Relaxed surfaces of WO3 (R3c)

Miller indices refer to the conventional cell with roughly a = 5.3 Å, c = 13.2 Å. A slab's termination, or an adsorbate's site, needn't be the most stable one. Unless it was free, the lattice is the bulk crystal's, which may come from another functional.

A (01-12) slab (18 O and 6 W atoms), relaxed in r2SCAN with the first 8 atoms held:
24
Lattice="5.2976 0 0 0 5.3879 0 0 0 24.3833" pbc="T T F"
O 0.299 0.13 11.147
O 2.349 2.824 11.147
O 4.114 1.678 12.81
O 3.832 4.372 12.81
W 0 0.377 13.163
O 1.483 1.383 13.236
W 2.649 3.071 13.163
O 1.166 4.077 13.236
O 4.989 0.086 7.266
O 2.957 2.78 7.266
W 5.259 0.073 8.937
W 2.687 2.767 8.937
O 1.317 1.445 9.014
O 1.331 4.139 9.014
O 3.976 1.44 9.414
O 3.97 4.134 9.414
O 5.087 0.198 15.258
O 2.859 2.892 15.258
W 5.265 0.194 16.986
W 2.681 2.888 16.986
O 1.325 1.539 17.265
O 1.324 4.233 17.265
O 3.973 1.54 17.476
O 3.973 4.233 17.476
